Relaxed structures from a DFT study of Pd on Cu's site at the top of the slip by 1/2[1-10] on (110) in Cu (Fm-3m)

They can include metastable forms and reference structures, such as a clean host or a free molecule. Learned potentials proposed many of the starting structures, and made any amorphous part.

A guest at one site (Cu135Pd), relaxed in r2SCAN with the slip held:
136
Lattice="5.0568 -7.1514 0 5.0568 7.1514 0 0 -1.7878 21.5596" pbc="T T T"
Cu 3.792 -5.363 0.71
Cu 6.321 -5.363 0.71
Cu 1.264 -1.789 0.709
Cu 3.793 -1.787 0.711
Cu 6.321 -1.787 0.711
Cu 8.849 -1.789 0.709
Cu 3.793 1.788 0.709
Cu 6.321 1.788 0.709
Cu 5.057 -7.152 1.969
Cu 2.528 -3.576 1.972
Cu 5.057 -3.574 1.972
Cu 7.585 -3.576 1.972
Cu 2.528 0 1.972
Cu 5.057 0 1.973
Cu 7.586 0 1.972
Cu 5.057 3.574 1.97
Cu 3.793 -5.364 3.231
Cu 6.32 -5.364 3.231
Cu 1.264 -1.788 3.23
Cu 3.793 -1.788 3.235
Cu 6.321 -1.788 3.235
Cu 8.85 -1.788 3.23
Cu 3.792 1.788 3.234
Cu 6.321 1.788 3.234
Cu 5.057 -7.152 4.487
Cu 2.528 -3.575 4.49
Cu 5.057 -3.576 4.491
Cu 7.585 -3.575 4.49
Cu 2.529 0 4.491
Cu 5.057 0 4.495
Cu 7.584 0 4.491
Cu 5.057 3.576 4.489
Cu 1.267 -1.786 5.75
Cu 8.847 -1.786 5.75
Cu 3.79 -5.366 5.75
Cu 6.323 -5.366 5.75
Cu 3.794 -1.787 5.76
Cu 6.32 -1.787 5.76
Cu 3.794 1.788 5.759
Cu 6.32 1.788 5.759
Cu 5.057 -7.151 6.992
Cu 2.529 -3.576 7.002
Cu 5.057 -3.582 6.997
Cu 7.585 -3.576 7.002
Cu 2.536 0 7.002
Cu 5.057 0 7.012
Cu 7.578 0 7.002
Cu 5.057 3.582 6.995
Cu 3.77 -5.355 8.285
Cu 6.343 -5.355 8.285
Cu 1.287 -1.797 8.285
Cu 3.803 -1.804 8.313
Cu 6.311 -1.804 8.313
Cu 8.826 -1.797 8.285
Cu 3.802 1.804 8.312
Cu 6.311 1.804 8.312
Cu 2.529 -3.576 9.483
Cu 5.057 -3.603 9.463
Cu 7.585 -3.576 9.483
Cu 2.596 0 9.465
Cu 5.057 0 9.472
Cu 7.517 0 9.465
Cu 5.057 3.603 9.46
Pd 5.057 -7.153 9.581
Cu 2.499 -1.783 10.975
Cu 5.057 -1.8 10.957
Cu 7.615 -1.783 10.975
Cu 2.498 1.783 10.975
Cu 5.057 1.801 10.955
Cu 7.615 1.783 10.975
Cu 5.057 -5.27 11.087
Cu 5.057 5.268 11.087
Cu 3.789 0.001 12.115
Cu 6.324 0.001 12.115
Cu 3.778 -3.537 12.169
Cu 6.336 -3.537 12.169
Cu 1.251 0 12.157
Cu 8.863 0 12.157
Cu 3.776 3.537 12.168
Cu 6.338 3.537 12.168
Cu 5.057 -1.769 13.444
Cu 5.057 1.769 13.443
Cu 5.057 -5.351 13.491
Cu 2.52 -1.777 13.452
Cu 7.593 -1.777 13.452
Cu 2.519 1.777 13.452
Cu 7.594 1.777 13.452
Cu 5.057 5.351 13.49
Cu 3.791 -3.566 14.704
Cu 6.323 -3.566 14.704
Cu 1.26 0 14.709
Cu 3.789 0.001 14.692
Cu 6.324 0 14.692
Cu 8.854 0 14.709
Cu 3.79 3.565 14.703
Cu 6.324 3.565 14.703
Cu 5.057 -5.359 15.98
Cu 2.526 -1.787 15.966
Cu 5.057 -1.782 15.962
Cu 7.588 -1.787 15.966
Cu 2.525 1.786 15.966
Cu 5.057 1.783 15.962
Cu 7.588 1.786 15.966
Cu 5.057 5.358 15.978
Cu 3.792 -3.572 17.226
Cu 6.321 -3.572 17.226
Cu 1.264 0 17.229
Cu 3.792 0 17.22
Cu 6.322 0 17.22
Cu 8.85 0 17.229
Cu 3.792 3.572 17.225
Cu 6.322 3.572 17.225
Cu 5.057 -5.362 18.491
Cu 2.528 -1.788 18.487
Cu 5.057 -1.786 18.485
Cu 7.586 -1.788 18.487
Cu 2.528 1.788 18.487
Cu 5.057 1.786 18.485
Cu 7.586 1.788 18.487
Cu 5.057 5.362 18.489
Cu 3.793 -3.575 19.749
Cu 6.321 -3.575 19.749
Cu 1.263 0 19.749
Cu 3.792 0 19.746
Cu 6.322 0 19.746
Cu 8.85 0 19.749
Cu 3.793 3.575 19.747
Cu 6.321 3.575 19.747
Cu 5.057 -5.363 21.011
Cu 2.528 -1.788 21.01
Cu 5.057 -1.787 21.008
Cu 7.585 -1.788 21.01
Cu 2.528 1.788 21.009
Cu 5.057 1.787 21.007
Cu 7.585 1.788 21.009
Cu 5.057 5.363 21.01

A guest at one site (Cu135Pd), relaxed in r2SCAN with the slip held:
136
Lattice="5.0568 -7.1514 0 5.0568 7.1514 0 0 -1.7878 21.5596" pbc="T T T"
Cu 3.793 -5.364 0.713
Cu 6.321 -5.363 0.708
Cu 1.264 -1.789 0.71
Cu 3.792 -1.788 0.71
Cu 6.321 -1.787 0.711
Cu 8.849 -1.788 0.71
Cu 3.792 1.788 0.713
Cu 6.321 1.788 0.711
Cu 5.057 -7.151 1.971
Cu 2.528 -3.576 1.973
Cu 5.057 -3.576 1.972
Cu 7.585 -3.576 1.972
Cu 2.528 0 1.971
Cu 5.057 0 1.974
Cu 7.585 0 1.974
Cu 5.057 3.575 1.973
Cu 3.793 -5.364 3.239
Cu 6.321 -5.364 3.233
Cu 1.264 -1.788 3.236
Cu 3.792 -1.788 3.233
Cu 6.321 -1.788 3.238
Cu 8.85 -1.788 3.233
Cu 3.792 1.788 3.239
Cu 6.321 1.788 3.237
Cu 5.055 -7.15 4.493
Cu 2.528 -3.579 4.496
Cu 5.055 -3.578 4.493
Cu 7.587 -3.578 4.493
Cu 2.53 0.002 4.493
Cu 5.057 0.003 4.496
Cu 7.585 0.003 4.496
Cu 5.057 3.573 4.496
Cu 3.791 -5.364 5.774
Cu 6.321 -5.364 5.75
Cu 1.264 -1.786 5.758
Cu 3.793 -1.788 5.752
Cu 6.321 -1.789 5.759
Cu 8.849 -1.788 5.752
Cu 3.794 1.788 5.774
Cu 6.321 1.788 5.767
Cu 5.04 -7.168 7.005
Cu 2.523 -3.571 7.009
Cu 5.04 -3.56 7.005
Cu 7.602 -3.56 7.005
Cu 2.546 -0.016 7.005
Cu 5.063 -0.004 7.01
Cu 7.579 -0.004 7.01
Cu 5.062 3.58 7.009
Cu 3.752 -5.364 8.342
Cu 1.264 -1.769 8.313
Cu 3.793 -1.788 8.301
Cu 6.321 -1.806 8.313
Cu 8.849 -1.788 8.301
Cu 3.834 1.788 8.342
Cu 6.321 1.788 8.322
Pd 6.321 -5.365 8.371
Cu 5.007 -7.201 9.523
Cu 2.508 -3.558 9.475
Cu 5.008 -3.527 9.522
Cu 7.634 -3.527 9.522
Cu 2.578 -0.05 9.523
Cu 5.078 -0.017 9.476
Cu 7.564 -0.017 9.476
Cu 5.078 3.593 9.475
Cu 5.067 -5.364 10.968
Cu 2.53 -1.816 11.013
Cu 5.056 -1.76 11.012
Cu 7.586 -1.76 11.012
Cu 2.518 1.788 10.968
Cu 5.046 1.788 10.959
Cu 7.596 1.788 10.959
Cu 5.055 5.335 11.013
Cu 3.802 -3.585 12.143
Cu 6.321 -3.571 12.13
Cu 1.264 -0.005 12.13
Cu 3.784 0.01 12.143
Cu 6.321 0.023 12.147
Cu 8.858 0.01 12.143
Cu 3.783 3.566 12.143
Cu 6.321 3.554 12.147
Cu 5.062 -5.364 13.441
Cu 2.523 1.787 13.441
Cu 5.053 1.788 13.444
Cu 7.589 1.788 13.444
Cu 2.528 -1.791 13.455
Cu 5.058 -1.785 13.456
Cu 7.584 -1.785 13.456
Cu 5.057 5.361 13.455
Cu 3.794 -3.578 14.693
Cu 6.321 -3.577 14.691
Cu 1.264 0 14.691
Cu 3.792 0.002 14.694
Cu 6.321 0.004 14.695
Cu 8.85 0.002 14.694
Cu 3.791 3.574 14.693
Cu 6.321 3.572 14.695
Cu 5.057 -5.364 15.958
Cu 2.529 -1.788 15.961
Cu 5.057 -1.787 15.962
Cu 7.585 -1.787 15.962
Cu 2.529 1.788 15.958
Cu 5.056 1.788 15.96
Cu 7.586 1.788 15.96
Cu 5.057 5.363 15.961
Cu 3.793 -3.576 17.22
Cu 6.321 -3.576 17.218
Cu 1.264 0.001 17.217
Cu 3.792 0 17.22
Cu 6.321 0 17.22
Cu 8.849 0 17.22
Cu 3.792 3.576 17.22
Cu 6.321 3.575 17.219
Cu 5.057 -5.363 18.482
Cu 2.528 -1.787 18.482
Cu 5.057 -1.788 18.483
Cu 7.585 -1.788 18.483
Cu 2.528 1.788 18.482
Cu 5.057 1.788 18.482
Cu 7.585 1.788 18.482
Cu 5.057 5.364 18.482
Cu 3.792 -3.576 19.745
Cu 6.321 -3.576 19.746
Cu 1.264 0 19.744
Cu 3.792 0 19.746
Cu 6.321 0 19.746
Cu 8.85 0 19.746
Cu 3.793 3.576 19.745
Cu 6.321 3.575 19.744
Cu 5.057 -5.363 21.007
Cu 2.528 -1.788 21.007
Cu 5.057 -1.788 21.008
Cu 7.585 -1.788 21.008
Cu 2.529 1.789 21.007
Cu 5.057 1.787 21.007
Cu 7.585 1.787 21.007
Cu 5.057 5.363 21.007

A guest at one site (Cu135Pd), relaxed in r2SCAN with the slip held:
136
Lattice="5.0568 -7.1514 0 5.0568 7.1514 0 0 -1.7878 21.5596" pbc="T T T"
Cu 3.793 -5.362 0.704
Cu 6.32 -5.362 0.704
Cu 1.264 -1.789 0.704
Cu 3.792 -1.786 0.71
Cu 6.321 -1.786 0.71
Cu 8.85 -1.789 0.704
Cu 3.793 1.786 0.709
Cu 6.321 1.786 0.709
Cu 5.057 -7.152 1.956
Cu 2.528 -3.576 1.967
Cu 5.057 -3.573 1.971
Cu 7.585 -3.576 1.967
Cu 2.528 0 1.972
Cu 5.057 0 1.975
Cu 7.586 0 1.972
Cu 5.057 3.573 1.97
Cu 3.791 -5.362 3.226
Cu 6.323 -5.362 3.226
Cu 1.266 -1.789 3.226
Cu 3.792 -1.785 3.238
Cu 6.321 -1.785 3.238
Cu 8.847 -1.789 3.226
Cu 3.792 1.785 3.237
Cu 6.321 1.785 3.237
Cu 5.057 -7.151 4.452
Cu 2.528 -3.576 4.489
Cu 5.057 -3.573 4.492
Cu 7.585 -3.576 4.489
Cu 2.53 0 4.501
Cu 5.057 0 4.503
Cu 7.584 0 4.501
Cu 5.057 3.574 4.49
Cu 3.772 -5.337 5.746
Cu 6.341 -5.337 5.746
Cu 1.285 -1.814 5.747
Cu 8.829 -1.814 5.747
Cu 3.799 -1.798 5.768
Cu 6.314 -1.798 5.768
Cu 3.799 1.798 5.767
Cu 6.314 1.798 5.767
Pd 5.057 -7.152 7.024
Cu 2.528 -3.576 7.025
Cu 5.057 -3.589 7.023
Cu 7.585 -3.576 7.025
Cu 2.57 0 7.017
Cu 5.057 0 7.017
Cu 7.544 0 7.017
Cu 5.057 3.589 7.022
Cu 3.797 -1.796 8.331
Cu 6.316 -1.796 8.331
Cu 3.797 1.796 8.33
Cu 6.316 1.796 8.33
Cu 3.777 -5.347 8.365
Cu 6.336 -5.347 8.365
Cu 1.28 -1.804 8.366
Cu 8.834 -1.804 8.366
Cu 2.529 -3.576 9.504
Cu 5.057 -3.568 9.496
Cu 7.585 -3.576 9.504
Cu 2.543 0 9.484
Cu 5.057 0 9.48
Cu 7.57 0 9.484
Cu 5.057 3.567 9.494
Cu 5.057 -7.151 9.561
Cu 5.057 -5.341 10.999
Cu 2.523 -1.782 10.983
Cu 5.057 -1.78 10.984
Cu 7.591 -1.782 10.983
Cu 2.522 1.782 10.983
Cu 5.057 1.78 10.983
Cu 7.592 1.782 10.983
Cu 5.057 5.34 10.999
Cu 3.79 -3.568 12.141
Cu 6.323 -3.568 12.141
Cu 1.256 0 12.137
Cu 3.79 0 12.139
Cu 6.324 0 12.139
Cu 8.857 0 12.137
Cu 3.789 3.568 12.14
Cu 6.324 3.568 12.14
Cu 2.526 -1.786 13.446
Cu 5.057 -1.785 13.447
Cu 7.587 -1.786 13.446
Cu 2.526 1.786 13.446
Cu 5.057 1.785 13.447
Cu 7.587 1.786 13.446
Cu 5.057 -5.36 13.453
Cu 5.057 5.36 13.452
Cu 3.792 -3.573 14.692
Cu 6.321 -3.573 14.692
Cu 1.264 0 14.691
Cu 3.792 0 14.691
Cu 6.322 0 14.691
Cu 8.85 0 14.691
Cu 3.792 3.574 14.691
Cu 6.322 3.574 14.691
Cu 5.057 -5.363 15.96
Cu 2.528 -1.788 15.959
Cu 5.057 -1.788 15.959
Cu 7.586 -1.788 15.959
Cu 2.528 1.788 15.958
Cu 5.057 1.787 15.958
Cu 7.586 1.788 15.958
Cu 5.057 5.363 15.958
Cu 3.793 -3.575 17.217
Cu 6.321 -3.575 17.217
Cu 1.264 0 17.217
Cu 3.792 0 17.216
Cu 6.321 0 17.216
Cu 8.85 0 17.217
Cu 3.793 3.575 17.216
Cu 6.321 3.575 17.216
Cu 5.057 -5.362 18.482
Cu 2.528 -1.788 18.481
Cu 5.057 -1.788 18.481
Cu 7.585 -1.788 18.481
Cu 2.529 1.788 18.48
Cu 5.057 1.787 18.479
Cu 7.585 1.788 18.48
Cu 5.057 5.364 18.478
Cu 3.792 -3.575 19.744
Cu 6.321 -3.575 19.744
Cu 1.264 0.001 19.741
Cu 3.792 -0.001 19.743
Cu 6.321 -0.001 19.743
Cu 8.849 0.001 19.741
Cu 3.793 3.574 19.74
Cu 6.321 3.574 19.74
Cu 5.057 -5.361 21.006
Cu 2.527 -1.788 21.006
Cu 5.057 -1.788 21.007
Cu 7.586 -1.788 21.006
Cu 2.529 1.788 21.005
Cu 5.057 1.786 21.004
Cu 7.585 1.788 21.005
Cu 5.057 5.364 20.998

A guest at one site (Cu135Pd), relaxed in r2SCAN with the slip held:
136
Lattice="5.0568 -7.1514 0 5.0568 7.1514 0 0 -1.7878 21.5596" pbc="T T T"
Cu 3.751 -5.363 0.715
Pd 6.321 -5.364 0.715
Cu 1.264 -1.783 0.714
Cu 3.793 -1.788 0.715
Cu 6.321 -1.793 0.715
Cu 8.849 -1.788 0.715
Cu 3.834 1.788 0.715
Cu 6.321 1.788 0.715
Cu 5.037 -7.178 2.005
Cu 2.523 -3.57 1.984
Cu 5.037 -3.549 2.004
Cu 7.605 -3.549 2.004
Cu 2.548 -0.027 2.005
Cu 5.063 -0.006 1.985
Cu 7.579 -0.006 1.985
Cu 5.063 3.581 1.984
Cu 3.792 -5.363 3.249
Cu 3.793 1.788 3.249
Cu 6.321 1.788 3.248
Cu 6.321 -5.364 3.293
Cu 1.264 -1.792 3.257
Cu 3.793 -1.788 3.26
Cu 6.321 -1.784 3.258
Cu 8.849 -1.788 3.26
Cu 5.055 -7.153 4.522
Cu 2.529 -3.578 4.513
Cu 5.055 -3.574 4.521
Cu 7.587 -3.574 4.521
Cu 2.53 -0.002 4.522
Cu 5.056 0.002 4.513
Cu 7.586 0.002 4.513
Cu 5.056 3.573 4.513
Cu 3.793 -5.364 5.781
Cu 6.321 -5.363 5.793
Cu 1.264 -1.789 5.782
Cu 3.793 -1.788 5.785
Cu 6.321 -1.786 5.783
Cu 8.849 -1.788 5.785
Cu 3.792 1.788 5.781
Cu 6.321 1.788 5.779
Cu 5.057 -7.152 7.03
Cu 2.528 -3.576 7.026
Cu 5.057 -3.575 7.03
Cu 7.585 -3.575 7.03
Cu 2.528 -0.001 7.03
Cu 5.057 0.001 7.026
Cu 7.585 0.001 7.026
Cu 5.057 3.575 7.026
Cu 3.793 -5.364 8.334
Cu 6.321 -5.364 8.339
Cu 1.264 -1.789 8.335
Cu 3.793 -1.788 8.335
Cu 6.321 -1.787 8.336
Cu 8.849 -1.788 8.335
Cu 3.792 1.788 8.334
Cu 6.321 1.788 8.334
Cu 5.056 -7.152 9.489
Cu 2.528 -3.576 9.488
Cu 5.056 -3.575 9.49
Cu 7.586 -3.575 9.49
Cu 2.529 0 9.489
Cu 5.057 0 9.488
Cu 7.585 0 9.488
Cu 5.057 3.575 9.488
Cu 5.058 -5.364 10.976
Cu 2.528 -1.788 10.975
Cu 5.057 -1.788 10.975
Cu 7.585 -1.788 10.975
Cu 2.528 1.788 10.976
Cu 5.056 1.788 10.974
Cu 7.585 1.788 10.974
Cu 5.057 5.363 10.975
Cu 3.793 -3.576 12.129
Cu 6.321 -3.575 12.13
Cu 1.264 0 12.129
Cu 3.793 0 12.129
Cu 6.321 0 12.129
Cu 8.849 0 12.129
Cu 3.793 3.576 12.129
Cu 6.321 3.575 12.128
Cu 5.057 -5.363 13.436
Cu 2.529 -1.789 13.436
Cu 5.057 -1.787 13.437
Cu 7.585 -1.787 13.437
Cu 2.529 1.788 13.436
Cu 5.057 1.787 13.437
Cu 7.585 1.787 13.437
Cu 5.057 5.363 13.436
Cu 3.793 -3.576 14.681
Cu 6.321 -3.575 14.681
Cu 1.264 0 14.677
Cu 3.792 0 14.682
Cu 6.321 0 14.682
Cu 8.85 0 14.682
Cu 3.793 3.576 14.681
Cu 6.321 3.575 14.68
Cu 5.057 -5.363 15.946
Cu 2.528 -1.789 15.946
Cu 5.057 -1.787 15.95
Cu 7.585 -1.787 15.95
Cu 2.528 1.789 15.946
Cu 5.057 1.787 15.949
Cu 7.585 1.787 15.949
Cu 5.057 5.363 15.946
Cu 3.792 -3.576 17.205
Cu 6.321 -3.574 17.208
Cu 1.264 0 17.198
Cu 3.792 0 17.208
Cu 6.321 0 17.211
Cu 8.85 0 17.208
Cu 3.793 3.576 17.205
Cu 6.321 3.574 17.207
Cu 5.055 -5.362 18.465
Cu 2.531 -1.79 18.465
Cu 5.057 -1.785 18.474
Cu 7.585 -1.785 18.474
Cu 2.53 1.79 18.465
Cu 5.057 1.785 18.474
Cu 7.585 1.785 18.474
Cu 5.055 5.362 18.465
Cu 3.793 -3.576 19.73
Cu 6.321 -3.572 19.733
Cu 1.264 0 19.698
Cu 3.794 0 19.741
Cu 6.321 0 19.743
Cu 8.848 0 19.741
Cu 3.793 3.576 19.73
Cu 6.321 3.572 19.732
Cu 5.037 -5.337 20.984
Cu 2.548 -1.815 20.985
Cu 5.062 -1.794 21.005
Cu 7.579 -1.794 21.005
Cu 2.548 1.815 20.984
Cu 5.062 1.794 21.004
Cu 7.579 1.794 21.004
Cu 5.037 5.336 20.985

A guest at one site (Cu135Pd), relaxed in r2SCAN with the slip held:
136
Lattice="5.0568 -7.1514 0 5.0568 7.1514 0 0 -1.7878 21.5596" pbc="T T T"
Cu 3.773 -5.39 0.74
Cu 6.34 -5.39 0.74
Cu 1.258 -1.782 0.72
Cu 3.773 -1.761 0.74
Cu 6.341 -1.761 0.74
Cu 8.855 -1.782 0.72
Cu 3.798 1.782 0.72
Cu 6.315 1.782 0.72
Cu 5.057 -7.155 1.992
Cu 2.527 -3.575 1.984
Cu 5.057 -3.576 2.027
Cu 7.586 -3.575 1.984
Cu 2.528 0 1.995
Cu 5.057 0.003 1.993
Cu 7.585 0 1.995
Cu 5.057 3.576 1.982
Cu 3.791 -5.365 3.261
Cu 6.323 -5.365 3.261
Cu 1.264 -1.79 3.252
Cu 3.791 -1.786 3.261
Cu 6.323 -1.786 3.261
Cu 8.849 -1.79 3.252
Cu 3.792 1.79 3.252
Cu 6.321 1.79 3.252
Cu 5.057 -7.153 4.513
Cu 2.529 -3.576 4.513
Cu 5.057 -3.576 4.524
Cu 7.585 -3.576 4.513
Cu 2.529 0 4.516
Cu 5.057 0.002 4.514
Cu 7.585 0 4.516
Cu 5.057 3.576 4.51
Cu 3.793 -5.364 5.784
Cu 6.321 -5.364 5.784
Cu 1.264 -1.788 5.78
Cu 3.793 -1.787 5.784
Cu 6.321 -1.787 5.784
Cu 8.849 -1.788 5.78
Cu 3.793 1.789 5.78
Cu 6.321 1.789 5.78
Cu 5.057 -7.152 7.025
Cu 2.529 -3.576 7.024
Cu 5.057 -3.576 7.029
Cu 7.584 -3.576 7.024
Cu 2.528 0 7.026
Cu 5.057 0.001 7.026
Cu 7.585 0 7.026
Cu 5.057 3.576 7.024
Cu 3.793 -5.364 8.334
Cu 6.321 -5.364 8.334
Cu 1.264 -1.788 8.333
Cu 3.793 -1.787 8.335
Cu 6.321 -1.787 8.335
Cu 8.849 -1.788 8.333
Cu 3.792 1.788 8.333
Cu 6.321 1.788 8.333
Cu 5.057 -7.152 9.486
Cu 2.528 -3.576 9.486
Cu 5.057 -3.575 9.488
Cu 7.586 -3.576 9.486
Cu 2.529 0 9.487
Cu 5.057 0.001 9.488
Cu 7.585 0 9.487
Cu 5.057 3.575 9.486
Cu 5.057 -5.364 10.972
Cu 2.528 -1.788 10.973
Cu 5.057 -1.787 10.974
Cu 7.586 -1.788 10.973
Cu 2.529 1.788 10.974
Cu 5.057 1.788 10.974
Cu 7.585 1.788 10.974
Cu 5.057 5.363 10.973
Cu 3.793 -3.575 12.126
Cu 6.321 -3.575 12.126
Cu 1.264 -0.001 12.125
Cu 3.793 0 12.127
Cu 6.321 0 12.127
Cu 8.849 -0.001 12.125
Cu 3.792 3.576 12.127
Cu 6.321 3.576 12.127
Cu 5.057 -5.363 13.431
Cu 2.528 -1.788 13.435
Cu 5.057 -1.787 13.435
Cu 7.585 -1.788 13.435
Cu 2.528 1.788 13.436
Cu 5.057 1.788 13.436
Cu 7.586 1.788 13.436
Cu 5.057 5.363 13.434
Cu 3.793 -3.575 14.676
Cu 6.321 -3.575 14.676
Cu 1.264 -0.001 14.676
Cu 3.793 0.001 14.68
Cu 6.321 0.001 14.68
Cu 8.85 -0.001 14.676
Cu 3.793 3.575 14.68
Cu 6.321 3.575 14.68
Cu 5.057 -5.364 15.936
Cu 2.528 -1.788 15.944
Cu 5.057 -1.786 15.947
Cu 7.585 -1.788 15.944
Cu 2.528 1.788 15.948
Cu 7.585 1.788 15.948
Cu 5.057 5.362 15.946
Cu 5.057 1.788 15.95
Cu 3.791 -3.574 17.199
Cu 6.323 -3.574 17.199
Cu 1.266 -0.002 17.2
Cu 3.792 0.002 17.208
Cu 6.321 0.002 17.208
Cu 8.847 -0.002 17.2
Cu 3.792 3.573 17.208
Cu 6.321 3.573 17.208
Cu 5.057 -5.363 18.433
Cu 2.528 -1.788 18.466
Cu 5.057 -1.784 18.468
Cu 7.585 -1.788 18.466
Cu 2.529 1.787 18.477
Cu 5.057 1.788 18.478
Cu 7.584 1.787 18.477
Cu 5.057 5.36 18.468
Cu 3.773 -3.549 19.72
Cu 6.34 -3.549 19.72
Cu 1.284 -0.027 19.72
Cu 3.798 -0.006 19.741
Cu 6.315 -0.006 19.741
Cu 8.83 -0.027 19.72
Cu 3.798 3.581 19.74
Cu 6.315 3.581 19.74
Pd 5.057 -5.364 21.01
Cu 2.528 -1.788 21.01
Cu 5.057 -1.793 21.01
Cu 7.585 -1.788 21.01
Cu 2.57 1.788 21.01
Cu 5.057 1.788 21.01
Cu 7.544 1.788 21.01
Cu 5.057 5.368 21.01
